Relaxed structures from a DFT study of these cases:
- MoO2Br2 adsorbed on a full inhibitor layer of acetic acid (bound by AcOH → C2H3O2* + ½ H2; 5.6 per nm²) on bare TiN(100)
- the reaction [C2H3O2]* + MoO2Br2 → Br* + [C2H3O2]MoO2Br* at a full inhibitor layer of acetic acid (bound by AcOH → C2H3O2* + ½ H2; 5.6 per nm²) on bare TiN(100)
- MoO2Br2 adsorbed on a full inhibitor layer of acetic acid (bound by AcOH → C2H3O2* + ½ H2; 5.6 per nm²), less one molecule per cell, on bare TiN(100)
- the reaction MoO2Br2 → MoO2Br* + Br* at a full inhibitor layer of acetic acid (bound by AcOH → C2H3O2* + ½ H2; 5.6 per nm²), less one molecule per cell, on bare TiN(100)
- the reaction [C2H3O2]* + MoO2Br2 → Br* + [C2H3O2]MoO2Br* at a full inhibitor layer of acetic acid (bound by AcOH → C2H3O2* + ½ H2; 5.6 per nm²), less one molecule per cell, on bare TiN(100)

They can include metastable forms and reference structures, such as a clean host or a free molecule. Learned potentials proposed many of the starting structures, and made any amorphous part.

A slab (Br2C18H27MoN80O20Ti80), relaxed in r2SCAN+rVV10 with the first 80 atoms held:
228
Lattice="13.3585 0 0 0 13.3585 0 0 0 25" pbc="T T F"
N 0 0 6
N 6.679 0 6
Ti 4.676 0.668 6
Ti 11.355 0.668 6
N 2.672 1.336 6
N 9.351 1.336 6
Ti 0.668 2.004 6
Ti 7.347 2.004 6
N 5.343 2.672 6
N 12.023 2.672 6
Ti 3.34 3.34 6
Ti 10.019 3.34 6
N 1.336 4.008 6
N 8.015 4.008 6
Ti 6.011 4.676 6
Ti 12.691 4.676 6
N 4.008 5.343 6
N 10.687 5.343 6
Ti 2.004 6.011 6
Ti 8.683 6.011 6
N 0 6.679 6
N 6.679 6.679 6
Ti 4.676 7.347 6
Ti 11.355 7.347 6
N 2.672 8.015 6
N 9.351 8.015 6
Ti 0.668 8.683 6
Ti 7.347 8.683 6
N 5.343 9.351 6
N 12.023 9.351 6
Ti 3.34 10.019 6
Ti 10.019 10.019 6
N 1.336 10.687 6
N 8.015 10.687 6
Ti 6.011 11.355 6
Ti 12.691 11.355 6
N 4.008 12.023 6
N 10.687 12.023 6
Ti 2.004 12.691 6
Ti 8.683 12.691 6
Ti 0 0 8.112
Ti 6.679 0 8.112
N 4.676 0.668 8.112
N 11.355 0.668 8.112
Ti 2.672 1.336 8.112
Ti 9.351 1.336 8.112
N 0.668 2.004 8.112
N 7.347 2.004 8.112
Ti 5.343 2.672 8.112
Ti 12.023 2.672 8.112
N 3.34 3.34 8.112
N 10.019 3.34 8.112
Ti 1.336 4.008 8.112
Ti 8.015 4.008 8.112
N 6.011 4.676 8.112
N 12.691 4.676 8.112
Ti 4.008 5.343 8.112
Ti 10.687 5.343 8.112
N 2.004 6.011 8.112
N 8.683 6.011 8.112
Ti 0 6.679 8.112
Ti 6.679 6.679 8.112
N 4.676 7.347 8.112
N 11.355 7.347 8.112
Ti 2.672 8.015 8.112
Ti 9.351 8.015 8.112
N 0.668 8.683 8.112
N 7.347 8.683 8.112
Ti 5.343 9.351 8.112
Ti 12.023 9.351 8.112
N 3.34 10.019 8.112
N 10.019 10.019 8.112
Ti 1.336 10.687 8.112
Ti 8.015 10.687 8.112
N 6.011 11.355 8.112
N 12.691 11.355 8.112
Ti 4.008 12.023 8.112
Ti 10.687 12.023 8.112
N 2.004 12.691 8.112
N 8.683 12.691 8.112
Ti 4.673 0.674 10.212
Ti 0.655 2.009 10.23
Ti 7.372 1.99 10.221
N 5.352 2.67 10.247
Ti 3.341 3.346 10.212
Ti 10.032 3.327 10.234
Ti 6.014 4.673 10.205
Ti 12.689 4.671 10.238
N 4.009 5.348 10.247
Ti 2.001 6.013 10.223
Ti 8.688 6 10.222
N 6.677 6.676 10.246
Ti 11.361 7.343 10.222
Ti 4.664 7.355 10.216
Ti 0.669 8.694 10.225
Ti 7.346 8.671 10.214
N 12.02 9.354 10.246
Ti 3.337 10.022 10.226
Ti 10.011 10.018 10.233
Ti 6.009 11.35 10.212
Ti 12.687 11.366 10.225
Ti 2.007 12.699 10.22
Ti 8.686 12.684 10.244
N 6.677 13.354 10.247
N 13.356 0.005 10.264
Ti 11.347 0.67 10.258
N 2.669 1.344 10.253
N 9.357 1.327 10.271
N 12.024 2.671 10.275
N 1.337 4.01 10.261
N 8.021 4 10.255
N 10.69 5.339 10.265
N 0.003 6.68 10.26
N 2.667 8.019 10.255
N 9.353 8.009 10.254
N 5.339 9.35 10.25
N 1.336 10.694 10.255
N 8.011 10.682 10.253
N 4.006 12.025 10.252
N 10.682 12.025 10.283
N 6.013 4.673 12.231
N 6.001 11.347 12.24
N 4.662 0.703 12.271
N 0.666 2.001 12.281
N 7.353 1.975 12.261
N 10.015 3.348 12.314
N 3.384 3.356 12.27
N 12.705 4.694 12.34
N 2.022 5.994 12.286
N 8.655 5.99 12.29
Ti 6.674 6.67 12.35
N 4.659 7.373 12.28
N 11.378 7.357 12.287
N 7.349 8.637 12.268
N 0.66 8.717 12.293
Ti 12.028 9.359 12.327
N 9.991 10.001 12.319
N 12.688 11.358 12.251
N 8.624 12.646 12.336
N 2.036 12.714 12.281
N 11.374 0.658 12.37
Ti 2.685 1.356 12.365
Ti 5.35 2.681 12.353
Ti 1.36 4.014 12.378
Ti 8.013 3.999 12.363
Ti 4.022 5.356 12.351
Ti 10.688 5.354 12.389
Ti 0.009 6.682 12.379
Ti 2.657 8.03 12.374
Ti 9.35 7.994 12.363
Ti 5.324 9.348 12.358
N 3.338 10.027 12.355
Ti 1.343 10.697 12.372
Ti 7.993 10.651 12.363
Ti 4.008 12.035 12.363
Ti 10.67 12.007 12.417
Ti 6.673 13.345 12.351
Ti 0.008 13.353 12.381
Ti 9.361 1.318 12.507
Ti 12.033 2.686 12.463
O 6.319 13.236 14.346
O 9.235 1.372 14.409
O 2.578 1.689 14.374
O 5.692 2.79 14.364
O 1.682 3.747 14.361
O 7.68 3.83 14.362
O 4.335 5.535 14.367
O 10.474 5.692 14.363
O 6.343 6.543 14.368
O 0.331 6.853 14.374
O 9.439 7.682 14.397
O 2.345 7.847 14.384
O 5.655 9.457 14.369
O 11.866 9.558 14.383
O 7.704 10.366 14.352
O 1.242 11.028 14.372
O 4.307 12.245 14.374
O 0.262 13.043 14.372
O 10.976 11.589 14.55
Br 12.059 2.751 14.925
C 6.734 3.222 14.941
C 5.309 6.099 14.945
C 6.714 9.843 14.942
C 0.897 12.108 14.941
C 5.3 12.788 14.944
C 2.156 2.736 14.953
C 9.897 6.643 14.96
C 1.345 7.33 14.962
C 11.267 10.414 15.054
Mo 9.859 13.238 15.22
O 8.599 12.392 15.928
H 9.713 9.854 16.311
H 2.38 12.584 16.315
C 2.212 2.794 16.447
C 6.869 2.967 16.41
C 5.21 6.282 16.431
C 9.733 6.486 16.441
C 6.822 9.643 16.423
C 10.779 10.076 16.416
C 1.324 12.303 16.359
C 5.26 12.932 16.435
H 7.36 1.995 16.519
C 1.377 7.241 16.457
H 9.057 5.644 16.607
H 4.66 7.212 16.601
H 7.357 8.702 16.579
H 4.787 0.535 16.654
H 2.772 3.683 16.744
H 1.849 6.29 16.718
H 1.191 2.901 16.82
H 11.296 9.19 16.776
H 6.27 12.941 16.839
H 0.751 13.094 16.832
H 2.67 1.899 16.862
H 5.892 2.916 16.888
H 7.503 3.716 16.88
H 4.646 5.468 16.882
H 10.691 6.215 16.885
H 6.196 6.372 16.881
H 0.366 7.237 16.86
H 9.331 7.385 16.901
H 1.968 8.053 16.877
H 5.836 9.559 16.875
H 7.399 10.451 16.87
H 1.248 11.369 16.915
H 4.66 12.143 16.883
H 10.881 10.914 17.103
Br 11.324 0.182 17.198

A slab (Br2C18H27MoN80O20Ti80), relaxed in r2SCAN+rVV10 with the first 80 atoms held:
228
Lattice="13.3585 0 0 0 13.3585 0 0 0 25" pbc="T T F"
N 0 0 6
N 6.679 0 6
Ti 4.676 0.668 6
Ti 11.355 0.668 6
N 2.672 1.336 6
N 9.351 1.336 6
Ti 0.668 2.004 6
Ti 7.347 2.004 6
N 5.343 2.672 6
N 12.023 2.672 6
Ti 3.34 3.34 6
Ti 10.019 3.34 6
N 1.336 4.008 6
N 8.015 4.008 6
Ti 6.011 4.676 6
Ti 12.691 4.676 6
N 4.008 5.343 6
N 10.687 5.343 6
Ti 2.004 6.011 6
Ti 8.683 6.011 6
N 0 6.679 6
N 6.679 6.679 6
Ti 4.676 7.347 6
Ti 11.355 7.347 6
N 2.672 8.015 6
N 9.351 8.015 6
Ti 0.668 8.683 6
Ti 7.347 8.683 6
N 5.343 9.351 6
N 12.023 9.351 6
Ti 3.34 10.019 6
Ti 10.019 10.019 6
N 1.336 10.687 6
N 8.015 10.687 6
Ti 6.011 11.355 6
Ti 12.691 11.355 6
N 4.008 12.023 6
N 10.687 12.023 6
Ti 2.004 12.691 6
Ti 8.683 12.691 6
Ti 0 0 8.112
Ti 6.679 0 8.112
N 4.676 0.668 8.112
N 11.355 0.668 8.112
Ti 2.672 1.336 8.112
Ti 9.351 1.336 8.112
N 0.668 2.004 8.112
N 7.347 2.004 8.112
Ti 5.343 2.672 8.112
Ti 12.023 2.672 8.112
N 3.34 3.34 8.112
N 10.019 3.34 8.112
Ti 1.336 4.008 8.112
Ti 8.015 4.008 8.112
N 6.011 4.676 8.112
N 12.691 4.676 8.112
Ti 4.008 5.343 8.112
Ti 10.687 5.343 8.112
N 2.004 6.011 8.112
N 8.683 6.011 8.112
Ti 0 6.679 8.112
Ti 6.679 6.679 8.112
N 4.676 7.347 8.112
N 11.355 7.347 8.112
Ti 2.672 8.015 8.112
Ti 9.351 8.015 8.112
N 0.668 8.683 8.112
N 7.347 8.683 8.112
Ti 5.343 9.351 8.112
Ti 12.023 9.351 8.112
N 3.34 10.019 8.112
N 10.019 10.019 8.112
Ti 1.336 10.687 8.112
Ti 8.015 10.687 8.112
N 6.011 11.355 8.112
N 12.691 11.355 8.112
Ti 4.008 12.023 8.112
Ti 10.687 12.023 8.112
N 2.004 12.691 8.112
N 8.683 12.691 8.112
Ti 4.673 0.674 10.213
Ti 0.654 2.009 10.23
Ti 7.371 1.99 10.221
N 5.352 2.67 10.248
Ti 3.341 3.346 10.212
Ti 10.032 3.326 10.234
Ti 6.014 4.672 10.205
Ti 12.689 4.67 10.238
N 4.009 5.348 10.247
Ti 2.001 6.014 10.222
Ti 8.688 6.001 10.222
N 6.677 6.676 10.247
Ti 11.361 7.343 10.222
Ti 4.664 7.355 10.216
Ti 0.669 8.693 10.225
Ti 7.346 8.671 10.215
N 12.02 9.354 10.246
Ti 3.336 10.022 10.227
Ti 10.011 10.017 10.233
Ti 6.01 11.349 10.213
Ti 12.688 11.366 10.225
Ti 2.006 12.699 10.22
Ti 8.685 12.684 10.243
N 6.677 13.354 10.247
N 13.356 0.005 10.264
Ti 11.348 0.67 10.257
N 2.669 1.344 10.253
N 9.356 1.327 10.272
N 12.024 2.67 10.274
N 1.336 4.009 10.261
N 8.022 4 10.254
N 10.69 5.339 10.265
N 0.002 6.68 10.26
N 2.667 8.019 10.256
N 9.353 8.009 10.254
N 5.339 9.35 10.251
N 1.336 10.694 10.256
N 8.011 10.681 10.253
N 4.006 12.024 10.252
N 10.682 12.025 10.282
N 6.013 4.673 12.231
N 6.001 11.346 12.241
N 4.662 0.704 12.272
N 0.666 2 12.281
N 7.353 1.975 12.261
N 10.016 3.348 12.314
N 3.384 3.356 12.271
N 12.704 4.694 12.341
N 2.022 5.993 12.285
N 8.654 5.99 12.289
N 4.659 7.373 12.281
N 11.379 7.357 12.288
N 7.349 8.637 12.267
N 0.66 8.717 12.293
Ti 12.027 9.358 12.328
N 9.991 10.001 12.32
N 12.688 11.358 12.251
N 8.625 12.646 12.336
N 2.036 12.714 12.282
N 11.374 0.658 12.372
Ti 2.686 1.356 12.366
Ti 5.35 2.682 12.354
Ti 1.359 4.014 12.378
Ti 8.015 3.999 12.361
Ti 4.022 5.354 12.35
Ti 10.689 5.355 12.388
Ti 0.008 6.683 12.38
Ti 6.673 6.669 12.35
Ti 2.657 8.03 12.375
Ti 9.35 7.995 12.363
Ti 5.324 9.348 12.36
N 3.339 10.027 12.356
Ti 1.342 10.697 12.372
Ti 7.993 10.651 12.362
Ti 4.008 12.035 12.363
Ti 10.671 12.006 12.41
Ti 6.672 13.345 12.351
Ti 0.008 13.354 12.382
Ti 9.36 1.315 12.506
Ti 12.032 2.685 12.463
O 6.319 13.235 14.347
O 9.236 1.369 14.41
O 2.578 1.689 14.374
O 5.696 2.791 14.366
O 1.682 3.747 14.361
O 7.685 3.83 14.36
O 4.331 5.534 14.365
O 10.461 5.687 14.364
O 6.34 6.541 14.373
O 0.331 6.85 14.373
O 9.427 7.678 14.396
O 2.346 7.842 14.387
O 5.658 9.456 14.371
O 11.866 9.562 14.382
O 7.707 10.364 14.353
O 1.241 11.03 14.372
O 4.307 12.244 14.375
O 0.261 13.044 14.372
O 10.974 11.593 14.551
Br 12.063 2.75 14.925
C 6.743 3.217 14.939
C 5.3 6.103 14.945
C 6.719 9.839 14.943
C 0.896 12.11 14.941
C 5.3 12.784 14.944
C 2.155 2.736 14.953
C 9.859 6.626 14.955
C 1.349 7.318 14.963
C 11.267 10.418 15.054
Mo 9.853 13.236 15.227
O 8.594 12.392 15.938
H 9.718 9.844 16.31
H 2.385 12.557 16.319
C 2.209 2.792 16.448
C 6.888 2.943 16.405
C 5.182 6.308 16.427
C 9.592 6.437 16.418
C 6.833 9.629 16.422
C 10.782 10.076 16.417
C 1.322 12.303 16.36
C 5.263 12.924 16.436
H 7.285 1.928 16.496
H 8.645 5.894 16.489
C 1.386 7.205 16.456
H 4.653 7.254 16.574
H 7.366 8.685 16.569
H 4.812 0.537 16.66
H 2.77 3.679 16.747
H 1.836 6.238 16.696
H 1.188 2.899 16.819
H 11.308 9.195 16.775
H 6.273 12.91 16.84
H 0.765 13.11 16.827
H 2.666 1.896 16.861
H 5.921 2.976 16.904
H 7.6 3.625 16.864
H 4.592 5.515 16.88
H 10.368 5.82 16.868
H 6.162 6.384 16.893
H 0.378 7.215 16.864
H 9.487 7.39 16.931
H 1.998 7.994 16.887
H 5.849 9.547 16.878
H 7.415 10.432 16.872
H 1.221 11.374 16.92
H 4.647 12.145 16.882
H 10.876 10.913 17.105
Br 11.323 0.184 17.198

A slab (Br2C18H27MoN80O20Ti80), relaxed in r2SCAN+rVV10 with the first 80 atoms held:
228
Lattice="13.3585 0 0 0 13.3585 0 0 0 25" pbc="T T F"
N 0 0 6
N 6.679 0 6
Ti 4.676 0.668 6
Ti 11.355 0.668 6
N 2.672 1.336 6
N 9.351 1.336 6
Ti 0.668 2.004 6
Ti 7.347 2.004 6
N 5.343 2.672 6
N 12.023 2.672 6
Ti 3.34 3.34 6
Ti 10.019 3.34 6
N 1.336 4.008 6
N 8.015 4.008 6
Ti 6.011 4.676 6
Ti 12.691 4.676 6
N 4.008 5.343 6
N 10.687 5.343 6
Ti 2.004 6.011 6
Ti 8.683 6.011 6
N 0 6.679 6
N 6.679 6.679 6
Ti 4.676 7.347 6
Ti 11.355 7.347 6
N 2.672 8.015 6
N 9.351 8.015 6
Ti 0.668 8.683 6
Ti 7.347 8.683 6
N 5.343 9.351 6
N 12.023 9.351 6
Ti 3.34 10.019 6
Ti 10.019 10.019 6
N 1.336 10.687 6
N 8.015 10.687 6
Ti 6.011 11.355 6
Ti 12.691 11.355 6
N 4.008 12.023 6
N 10.687 12.023 6
Ti 2.004 12.691 6
Ti 8.683 12.691 6
Ti 0 0 8.112
Ti 6.679 0 8.112
N 4.676 0.668 8.112
N 11.355 0.668 8.112
Ti 2.672 1.336 8.112
Ti 9.351 1.336 8.112
N 0.668 2.004 8.112
N 7.347 2.004 8.112
Ti 5.343 2.672 8.112
Ti 12.023 2.672 8.112
N 3.34 3.34 8.112
N 10.019 3.34 8.112
Ti 1.336 4.008 8.112
Ti 8.015 4.008 8.112
N 6.011 4.676 8.112
N 12.691 4.676 8.112
Ti 4.008 5.343 8.112
Ti 10.687 5.343 8.112
N 2.004 6.011 8.112
N 8.683 6.011 8.112
Ti 0 6.679 8.112
Ti 6.679 6.679 8.112
N 4.676 7.347 8.112
N 11.355 7.347 8.112
Ti 2.672 8.015 8.112
Ti 9.351 8.015 8.112
N 0.668 8.683 8.112
N 7.347 8.683 8.112
Ti 5.343 9.351 8.112
Ti 12.023 9.351 8.112
N 3.34 10.019 8.112
N 10.019 10.019 8.112
Ti 1.336 10.687 8.112
Ti 8.015 10.687 8.112
N 6.011 11.355 8.112
N 12.691 11.355 8.112
Ti 4.008 12.023 8.112
Ti 10.687 12.023 8.112
N 2.004 12.691 8.112
N 8.683 12.691 8.112
Ti 4.674 0.671 10.221
Ti 11.37 0.657 10.247
N 9.355 1.329 10.24
Ti 0.667 2.013 10.232
Ti 7.34 2.001 10.21
N 5.344 2.672 10.247
N 12.023 2.668 10.248
Ti 3.344 3.345 10.221
Ti 10.028 3.352 10.226
Ti 6.013 4.677 10.209
Ti 12.691 4.671 10.245
Ti 1.999 6.013 10.226
Ti 8.681 6 10.22
Ti 11.362 7.34 10.227
Ti 4.663 7.359 10.222
Ti 0.669 8.696 10.233
Ti 7.347 8.678 10.224
Ti 3.341 10.027 10.237
Ti 10.016 10.01 10.224
Ti 6.007 11.354 10.217
Ti 12.686 11.354 10.222
Ti 2.008 12.701 10.241
Ti 8.68 12.665 10.226
N 6.682 13.355 10.248
N 0.005 0.002 10.261
N 2.672 1.343 10.258
N 1.336 4.01 10.261
N 8.018 4.001 10.25
N 4.007 5.35 10.252
N 10.69 5.343 10.26
N 0.002 6.681 10.263
N 6.676 6.679 10.251
N 2.666 8.022 10.262
N 9.352 8.005 10.258
N 12.021 9.349 10.258
N 5.341 9.352 10.256
N 1.338 10.696 10.255
N 8.013 10.678 10.254
N 4.007 12.027 10.262
N 10.684 12.017 10.259
Ti 9.36 1.315 12.231
N 6.014 4.673 12.237
N 6.014 11.355 12.243
N 4.672 0.706 12.284
N 0.66 1.996 12.294
N 7.367 1.971 12.276
Ti 12.014 2.661 12.335
N 10.007 3.33 12.328
N 3.377 3.361 12.281
N 2.018 5.995 12.289
N 8.652 5.983 12.284
N 4.657 7.378 12.285
N 11.377 7.356 12.29
N 7.355 8.642 12.285
N 0.653 8.721 12.3
N 9.986 9.992 12.283
Ti 1.337 10.717 12.349
N 12.692 11.366 12.261
N 2.025 12.725 12.328
Ti 13.352 13.356 12.328
N 11.346 0.642 12.361
Ti 2.673 1.361 12.377
Ti 5.359 2.676 12.356
Ti 1.341 4.008 12.381
Ti 8.019 3.989 12.362
N 12.697 4.679 12.366
Ti 10.69 5.335 12.377
Ti 4.012 5.35 12.356
Ti 0.004 6.677 12.387
Ti 6.672 6.666 12.358
Ti 2.657 8.037 12.381
Ti 9.344 7.987 12.367
Ti 5.335 9.354 12.367
Ti 12.03 9.36 12.372
N 3.343 10.033 12.361
Ti 8.008 10.671 12.367
Ti 4.02 12.047 12.375
Ti 10.682 12.013 12.381
N 8.682 12.681 12.357
Ti 6.693 13.355 12.353
O 2.583 1.719 14.401
O 5.679 2.825 14.377
O 1.622 3.748 14.371
O 7.708 3.788 14.371
O 4.312 5.552 14.368
O 10.495 5.648 14.365
O 6.327 6.545 14.378
O 0.31 6.889 14.382
O 9.436 7.626 14.386
O 2.317 7.897 14.394
O 5.672 9.48 14.38
O 11.772 9.628 14.371
O 7.694 10.458 14.376
O 1.271 11.082 14.394
O 10.779 11.635 14.404
O 4.375 12.273 14.4
O 6.394 13.254 14.356
O 0.179 13.019 14.713
Br 11.927 2.525 14.946
C 5.267 6.147 14.946
C 11.039 10.499 14.926
C 2.169 2.777 14.968
C 6.708 3.281 14.958
C 9.935 6.611 14.96
C 1.281 7.45 14.969
C 6.706 9.923 14.958
C 5.368 12.823 14.958
C 1.048 12.09 15.076
H 9.591 9.428 15.94
H 2.573 13.122 16.007
C 10.389 10.122 16.213
Mo 12.153 0.206 16.3
C 1.876 12.329 16.293
C 5.108 6.449 16.405
C 5.337 13.018 16.446
C 2.31 2.886 16.454
C 6.762 3.194 16.453
C 9.89 6.54 16.456
H 4.673 7.451 16.466
C 1.159 7.635 16.45
C 6.778 9.781 16.45
H 2.436 11.429 16.529
H 4.88 0.635 16.634
H 0.455 8.455 16.619
H 7.245 2.247 16.712
H 2.469 3.926 16.732
H 7.246 8.816 16.664
H 9.972 10.987 16.718
H 3.117 2.254 16.817
H 9.84 5.501 16.774
H 10.819 6.967 16.841
O 12.339 11.936 16.792
H 6.35 13.038 16.844
Br 9.763 0.458 16.871
H 1.373 2.552 16.909
H 5.76 3.203 16.878
H 7.372 3.997 16.861
H 4.424 5.747 16.877
H 6.072 6.463 16.91
H 0.741 6.737 16.904
H 9.057 7.118 16.851
H 2.116 7.893 16.896
H 11.099 9.601 16.852
H 5.78 9.777 16.884
H 7.397 10.564 16.883
H 4.735 12.257 16.936
H 1.301 12.669 17.149
O 12.975 1.074 17.478

A slab (Br2C18H27MoN80O20Ti80), relaxed in r2SCAN+rVV10 with the first 80 atoms held:
228
Lattice="13.3585 0 0 0 13.3585 0 0 0 25" pbc="T T F"
N 0 0 6
N 6.679 0 6
Ti 4.676 0.668 6
Ti 11.355 0.668 6
N 2.672 1.336 6
N 9.351 1.336 6
Ti 0.668 2.004 6
Ti 7.347 2.004 6
N 5.343 2.672 6
N 12.023 2.672 6
Ti 3.34 3.34 6
Ti 10.019 3.34 6
N 1.336 4.008 6
N 8.015 4.008 6
Ti 6.011 4.676 6
Ti 12.691 4.676 6
N 4.008 5.343 6
N 10.687 5.343 6
Ti 2.004 6.011 6
Ti 8.683 6.011 6
N 0 6.679 6
N 6.679 6.679 6
Ti 4.676 7.347 6
Ti 11.355 7.347 6
N 2.672 8.015 6
N 9.351 8.015 6
Ti 0.668 8.683 6
Ti 7.347 8.683 6
N 5.343 9.351 6
N 12.023 9.351 6
Ti 3.34 10.019 6
Ti 10.019 10.019 6
N 1.336 10.687 6
N 8.015 10.687 6
Ti 6.011 11.355 6
Ti 12.691 11.355 6
N 4.008 12.023 6
N 10.687 12.023 6
Ti 2.004 12.691 6
Ti 8.683 12.691 6
Ti 0 0 8.112
Ti 6.679 0 8.112
N 4.676 0.668 8.112
N 11.355 0.668 8.112
Ti 2.672 1.336 8.112
Ti 9.351 1.336 8.112
N 0.668 2.004 8.112
N 7.347 2.004 8.112
Ti 5.343 2.672 8.112
Ti 12.023 2.672 8.112
N 3.34 3.34 8.112
N 10.019 3.34 8.112
Ti 1.336 4.008 8.112
Ti 8.015 4.008 8.112
N 6.011 4.676 8.112
N 12.691 4.676 8.112
Ti 4.008 5.343 8.112
Ti 10.687 5.343 8.112
N 2.004 6.011 8.112
N 8.683 6.011 8.112
Ti 0 6.679 8.112
Ti 6.679 6.679 8.112
N 4.676 7.347 8.112
N 11.355 7.347 8.112
Ti 2.672 8.015 8.112
Ti 9.351 8.015 8.112
N 0.668 8.683 8.112
N 7.347 8.683 8.112
Ti 5.343 9.351 8.112
Ti 12.023 9.351 8.112
N 3.34 10.019 8.112
N 10.019 10.019 8.112
Ti 1.336 10.687 8.112
Ti 8.015 10.687 8.112
N 6.011 11.355 8.112
N 12.691 11.355 8.112
Ti 4.008 12.023 8.112
Ti 10.687 12.023 8.112
N 2.004 12.691 8.112
N 8.683 12.691 8.112
Ti 4.673 0.672 10.222
Ti 11.369 0.657 10.245
N 9.355 1.33 10.24
Ti 0.667 2.013 10.232
Ti 7.34 2.001 10.211
N 5.344 2.673 10.247
N 12.023 2.668 10.249
Ti 3.344 3.345 10.221
Ti 10.029 3.352 10.226
Ti 6.014 4.677 10.209
Ti 12.692 4.672 10.245
Ti 1.999 6.013 10.226
Ti 8.682 6.001 10.22
Ti 11.361 7.34 10.228
Ti 4.664 7.358 10.221
Ti 0.668 8.694 10.231
Ti 7.347 8.679 10.224
Ti 3.342 10.027 10.235
Ti 10.016 10.011 10.225
Ti 6.007 11.355 10.217
Ti 12.685 11.353 10.221
Ti 2.009 12.702 10.239
Ti 8.68 12.666 10.227
N 6.681 13.356 10.249
N 0.005 0.001 10.262
N 2.672 1.344 10.258
N 1.337 4.01 10.261
N 8.017 4.001 10.251
N 4.007 5.35 10.253
N 10.69 5.344 10.261
N 0.002 6.681 10.263
N 6.675 6.679 10.251
N 2.666 8.022 10.261
N 9.351 8.005 10.257
N 12.02 9.349 10.259
N 5.342 9.352 10.255
N 1.339 10.696 10.253
N 8.012 10.678 10.254
N 4.007 12.028 10.262
N 10.684 12.017 10.26
Ti 9.358 1.318 12.231
N 6.014 4.674 12.238
N 6.012 11.356 12.244
N 4.672 0.706 12.284
N 0.661 1.995 12.294
N 7.367 1.972 12.278
Ti 12.015 2.657 12.334
N 10.007 3.33 12.33
N 3.377 3.36 12.282
N 2.018 5.996 12.29
N 8.652 5.983 12.285
N 4.657 7.378 12.285
N 11.377 7.357 12.291
N 7.354 8.643 12.285
N 0.653 8.721 12.299
N 9.986 9.993 12.285
Ti 1.338 10.711 12.344
N 12.693 11.365 12.261
N 2.025 12.725 12.325
Ti 13.357 13.352 12.326
N 11.348 0.642 12.359
Ti 2.671 1.363 12.38
Ti 5.362 2.676 12.357
Ti 1.339 4.009 12.383
Ti 8.018 3.991 12.364
N 12.697 4.679 12.366
Ti 4.013 5.35 12.358
Ti 10.69 5.333 12.38
Ti 0.005 6.681 12.387
Ti 6.671 6.666 12.358
Ti 2.66 8.034 12.381
Ti 9.344 7.986 12.368
Ti 5.335 9.355 12.366
Ti 12.027 9.364 12.375
N 3.344 10.033 12.358
Ti 8.008 10.669 12.367
Ti 4.019 12.049 12.377
Ti 10.684 12.018 12.382
N 8.681 12.682 12.357
Ti 6.692 13.353 12.355
O 2.576 1.719 14.407
O 5.679 2.829 14.379
O 1.618 3.749 14.367
O 7.707 3.794 14.371
O 4.313 5.559 14.372
O 10.496 5.648 14.366
O 6.327 6.553 14.378
O 0.31 6.894 14.383
O 9.438 7.626 14.386
O 2.318 7.899 14.393
O 5.665 9.488 14.379
O 11.767 9.635 14.376
O 7.687 10.464 14.374
O 1.282 11.054 14.381
O 10.777 11.645 14.403
O 4.364 12.285 14.404
O 6.385 13.259 14.356
O 0.209 12.994 14.724
C 5.262 6.168 14.945
C 11.031 10.508 14.927
Br 11.933 2.514 14.95
C 2.17 2.782 14.968
C 6.704 3.292 14.96
C 9.935 6.611 14.961
C 1.278 7.463 14.968
C 6.695 9.94 14.958
C 5.35 12.854 14.959
C 1.063 12.053 15.08
H 9.561 9.449 15.921
C 10.363 10.133 16.206
Mo 12.201 0.211 16.318
H 2.745 11.634 16.256
C 2.344 2.935 16.447
C 5.092 6.502 16.396
H 4.633 7.495 16.429
C 1.147 7.672 16.446
C 1.824 12.198 16.357
C 5.295 13.103 16.437
C 6.756 3.23 16.456
C 9.891 6.542 16.457
C 6.754 9.83 16.454
H 4.73 0.669 16.583
H 2.89 3.862 16.63
H 0.474 8.522 16.592
H 2.027 13.248 16.561
H 7.386 2.381 16.735
H 7.244 8.882 16.694
H 9.951 11.003 16.707
H 9.811 5.505 16.776
H 10.838 6.937 16.837
O 12.315 11.936 16.812
H 6.297 13.24 16.837
H 2.875 2.091 16.879
H 1.36 3.026 16.909
H 5.762 3.092 16.878
H 7.231 4.127 16.852
H 4.423 5.798 16.887
H 6.053 6.552 16.903
H 0.691 6.798 16.91
H 9.08 7.147 16.856
H 2.108 7.902 16.898
H 11.06 9.603 16.852
H 5.752 9.812 16.878
H 7.351 10.636 16.876
Br 9.828 0.514 16.967
H 4.771 12.304 16.958
H 1.229 11.797 17.178
O 13.105 1.056 17.452
